Relaxed crystal structures

Li2TlCl3 (Immm), relaxed in r2SCAN+rVV10:
{"group": "Immm", "cell": {"a": 4.079, "b": 5.165, "c": 12.481}, "sites": [["Li", "4i", 0, 0, 0.3091], ["Tl", "2a", 0, 0, 0], ["Cl", "2c", 0.5, 0.5, 0], ["Cl", "4j", 0.5, 0, 0.2069]]}

TlCl3 (Cmcm), relaxed in r2SCAN+rVV10:
{"group": "Cmcm", "cell": {"a": 3.533, "b": 11.736, "c": 9.84}, "sites": [["Tl", "4c", 0, 0.28, 0.25], ["Cl", "4c", 0, 0.6136, 0.25], ["Cl", "8f", 0, 0.1325, 0.58]]}

LuCl3 (Cmcm), relaxed in r2SCAN+rVV10:
{"group": "Cmcm", "cell": {"a": 3.665, "b": 11.836, "c": 8.43}, "sites": [["Lu", "4c", 0, 0.2437, 0.25], ["Cl", "4c", 0, 0.5885, 0.25], ["Cl", "8f", 0, 0.1485, 0.5682]]}

LiTlCl4 (P21/c), relaxed in r2SCAN+rVV10:
{"group": "P2_1/c", "cell": {"a": 7.453, "b": 6.398, "c": 7.165, "beta": 123.75}, "sites": [["Tl", "2a", 0, 0, 0], ["Li", "2b", 0.5, 0, 0], ["Cl", "4e", 0.1396, 0.3469, 0.2574], ["Cl", "4e", 0.6317, 0.3498, 0.269]]}

TlCl3 (P-62c), relaxed in r2SCAN+rVV10:
{"group": "P-62c", "cell": {"a": 6.354, "c": 12.388}, "sites": [["Tl", "4f", "1/3", "2/3", 0.113], ["Cl", "6g", 0.3122, 0, 0], ["Cl", "6h", 0.3315, 0.3497, 0.25]]}
